Relaxed point defects in CaB5O7F3 (Cmc21)

Each is one defect in a periodic cell, named by the atoms that it adds and removes. Nearby atoms may have rearranged, and its site needn't be the most stable one. Unless it was free, the lattice is the bulk crystal's, which may come from another functional.

One interstitial Ag atom (AgB30Ca6F18O42, net moment 1 μB), relaxed in r2SCAN with the lattice free:
97
Lattice="9.925 0.0441 0.0185 -4.9293 4.1755 7.9761 14.832 -12.5864 0.0594" pbc="T T T"
O 19.819 -10.859 0.121
Ca 14.756 -10.462 0.093
O 14.89 -6.678 0.14
Ca 9.923 -6.348 0.101
O 9.954 -2.598 0.096
Ca 4.969 -2.121 0.077
F 6.468 -0.09 0.297
B 21.189 -11.268 0.634
F 16.246 -8.57 0.57
F 11.343 -4.433 0.555
B 16.221 -7.147 0.701
B 11.3 -3.015 0.674
B 18.541 -11.346 0.767
B 13.577 -7.11 0.797
B 8.633 -2.994 0.767
F 3.896 -0.161 0.94
F 13.73 -8.492 1.082
F 8.766 -4.378 1.054
O 8.486 -2.231 1.979
O 21.233 -11.065 2.075
O 18.365 -10.686 2.052
O 16.297 -6.77 2.098
O 13.408 -6.402 2.052
O 11.377 -2.629 2.065
O 13.702 -11.223 2.203
O 15.988 -11.018 2.182
O 11.043 -6.781 2.233
O 3.85 -2.764 2.193
O 6.133 -2.6 2.186
O 8.757 -6.968 2.269
B 22.413 -10.828 2.718
B 17.162 -10.53 2.673
B 17.473 -6.489 2.735
B 12.218 -6.276 2.706
B 12.558 -2.377 2.705
B 7.309 -2.085 2.651
B 5.001 -2.774 3.048
B 0.027 1.358 2.98
B 9.915 -6.947 3.102
F 5.077 -4.014 3.747
F 0.157 0.111 3.66
F 10.043 -8.227 3.783
O 7.356 -1.42 3.838
O 12.373 -10.277 3.92
O 17.191 -9.894 3.884
O 7.435 -5.839 3.883
O 12.269 -5.653 3.915
O 2.527 -1.815 3.901
Ca 5.017 2.056 4.007
O 14.784 -10.183 4.116
Ca 14.815 -6.234 4.108
Ca 9.971 -2.047 4.089
O 4.948 -1.689 4.094
O 9.855 -5.873 4.157
F 8.595 -3.868 4.2
F 13.399 -8.27 4.461
F 3.564 0.181 4.481
B 8.518 -5.225 4.621
B 13.451 -9.679 4.66
B 3.613 -1.241 4.653
B 6.258 -1.247 4.749
B 16.062 -9.735 4.761
B 11.158 -5.433 4.807
F 15.832 -8.339 4.988
F 11.032 -4.034 5.047
F 6.096 0.146 5.014
Ag 18.149 -7.885 5.72
O 6.425 -1.95 6.002
O 1.45 2.179 5.977
O -1.43 2.588 6.01
O 11.301 -6.126 6.072
O 15.93 -5.674 6.144
O 8.383 -5.254 6.052
O 3.538 -1.578 6.057
O 13.652 -5.732 6.229
O 8.788 -1.596 6.194
O 11.072 -1.397 6.239
O 3.845 2.461 6.165
O 6.109 2.734 6.209
B 7.295 -6.003 6.585
B 2.638 1.984 6.627
B 12.504 -6.282 6.706
B 7.611 -2.102 6.664
B 2.357 -1.829 6.702
B -2.597 2.324 6.665
B 14.832 -5.609 7.038
B 9.908 -1.416 7.075
B 4.972 2.673 7.07
F 14.802 -4.359 7.749
F 9.794 -0.173 7.776
O 2.593 1.361 7.829
F 4.835 3.895 7.8
O 12.488 -6.985 7.869
O 7.547 -2.725 7.872
O 12.387 -2.428 7.914
O 7.446 1.729 7.879
O 17.292 -6.332 7.963

One O vacancy (B40Ca8F24O55), relaxed in r2SCAN:
127
Lattice="0 8.3802 -7.9473 0 8.3802 7.9473 9.8951 0 23.8418" pbc="T T T"
B 0.283 9.965 -4.939
F 0.162 8.659 -4.313
Ca 0.013 6.421 -3.952
O 0.065 10.984 -3.81
O 1.45 10.962 -1.865
O 1.16 6.89 -1.796
B 0.014 6.954 -0.942
B 0.017 15.338 -0.905
F 0.047 8.144 -0.152
O 2.568 9.948 -0.128
F 0.032 16.512 -0.09
B 1.292 5.358 0.677
B 1.319 13.736 0.677
F 1.189 3.941 0.822
F 1.245 12.326 0.864
O 1.421 5.97 1.981
O 1.444 14.387 1.962
O 1.141 9.808 2.182
B 2.609 6.177 2.621
B 2.346 10.259 2.638
O 2.535 6.892 3.778
O 2.431 10.986 3.781
O 2.404 2.634 3.86
O 0.003 11.025 3.951
B 3.637 7.207 4.646
B 1.327 11.446 4.569
F 1.336 12.87 4.576
B 1.348 3.081 4.73
F 1.335 4.51 4.743
F 3.707 8.62 4.802
O 3.523 6.577 5.944
O 1.381 10.952 5.927
O 1.164 6.931 6.186
O 3.755 11.113 6.18
B 2.34 6.382 6.598
B 2.541 10.679 6.592
B 2.336 14.745 6.596
B 2.641 2.305 6.686
B 4.888 11.097 7.047
O 2.415 5.643 7.739
O 2.379 9.974 7.749
F 4.963 12.312 7.799
O 2.398 14.039 7.757
Ca 4.935 6.199 7.993
O 4.811 9.986 8.072
B 3.672 1.135 8.624
F 3.48 8.097 8.578
B 3.42 9.518 8.625
F 3.692 16.469 8.622
B 6.145 9.536 8.675
F 6.043 8.125 8.849
O 3.552 1.619 9.982
O 3.191 9.958 9.974
O 6.317 10.165 9.965
O 6.099 5.605 10.146
O 3.809 5.674 10.129
O 3.793 14.049 10.128
B 2.626 6.19 10.566
B 2.049 10.287 10.688
B 4.95 5.618 10.995
B 4.937 14.002 10.988
O 2.554 6.889 11.73
F 4.916 4.427 11.789
O 7.395 6.769 11.752
F 4.904 12.82 11.789
O 4.956 15.169 11.947
Ca 5.007 2.156 11.956
O 4.968 6.779 11.962
Ca 4.849 10.547 11.965
B 3.648 7.191 12.607
B 6.295 7.22 12.563
F 6.286 8.646 12.555
F 3.715 8.604 12.786
O 3.526 6.552 13.899
O 6.386 6.73 13.92
O 6.375 15.124 13.904
O 6.037 2.624 14.126
O 6.106 11.05 14.08
O 3.831 11.136 14.161
B 7.298 10.542 14.477
B 7.568 6.489 14.56
B 5 11.117 14.985
O 7.416 9.814 15.622
O 7.471 5.767 15.708
O 7.455 14.271 15.742
F 5.07 12.312 15.768
Ca 4.963 6.183 15.936
O 5.004 9.968 15.972
F 8.504 12.337 16.449
B 8.566 5.34 16.534
B 6.358 9.514 16.547
F 6.259 8.102 16.691
O 6.586 10.112 17.833
O 8.47 5.848 17.883
O 9.037 10.074 17.994
O 6.087 5.614 18.082
B 7.529 2.008 18.512
B 7.287 6.079 18.523
B 7.772 10.382 18.469
B 7.297 14.442 18.54
O 7.478 2.768 19.636
O 7.382 6.793 19.677
O 7.588 10.984 19.678
B 8.585 3.062 20.493
B 6.282 7.226 20.494
F 6.275 8.65 20.5
B 8.615 11.346 20.605
F 8.665 4.466 20.69
F 8.625 12.77 20.766
O 8.473 2.397 21.775
O 8.427 10.719 21.907
O 8.764 6.966 22.038
O 8.767 15.343 22.074
B 7.557 6.537 22.499
B 7.224 10.511 22.529
Ca 9.833 2.068 23.749
O 7.255 9.808 23.692
O 9.877 5.802 23.874
Ca 9.889 10.4 23.907
O 9.894 14.153 23.877
B 8.545 5.38 24.471
F 8.57 12.293 24.502
O 8.478 5.815 25.848
O 8.715 9.864 26.02
B 9.874 9.833 26.87
F 9.847 8.663 27.692
Ca 9.893 6.375 27.888
